Relaxed point defects in NbSi2 (P6222)

Each is one defect in a periodic cell, named by the atoms that it adds and removes. Nearby atoms may have rearranged, and its site needn't be the most stable one. Unless it was free, the lattice is the bulk crystal's, which may come from another functional.

One interstitial O atom (Nb6OSi12), relaxed in r2SCAN with the lattice free:
19
Lattice="-2.4121 -4.2036 0.0131 -4.8243 -0.0001 0.0093 0.0255 0.027 -13.3968" pbc="T T T"
Nb -3.572 -2.04 -12.495
Si -6.057 -3.476 -12.339
Si -1.049 -0.591 -12.34
O -3.316 -1.912 -10.39
Si -5.053 -1.477 -10.138
Nb -2.432 -0.02 -10.063
Si -2.381 -3.238 -9.72
Si -3.645 -3.547 -7.705
Nb -5.975 -2.08 -7.748
Si -3.618 -0.646 -7.742
Si -6.083 -3.523 -5.561
Nb -3.591 -2.083 -5.555
Si -1.101 -0.655 -5.554
Nb -4.797 -4.178 -3.384
Si -2.378 -2.848 -3.367
Si -4.794 -1.308 -3.365
Si -3.52 -3.519 -1.207
Nb -5.983 -2.071 -1.157
Si -3.639 -0.615 -1.194
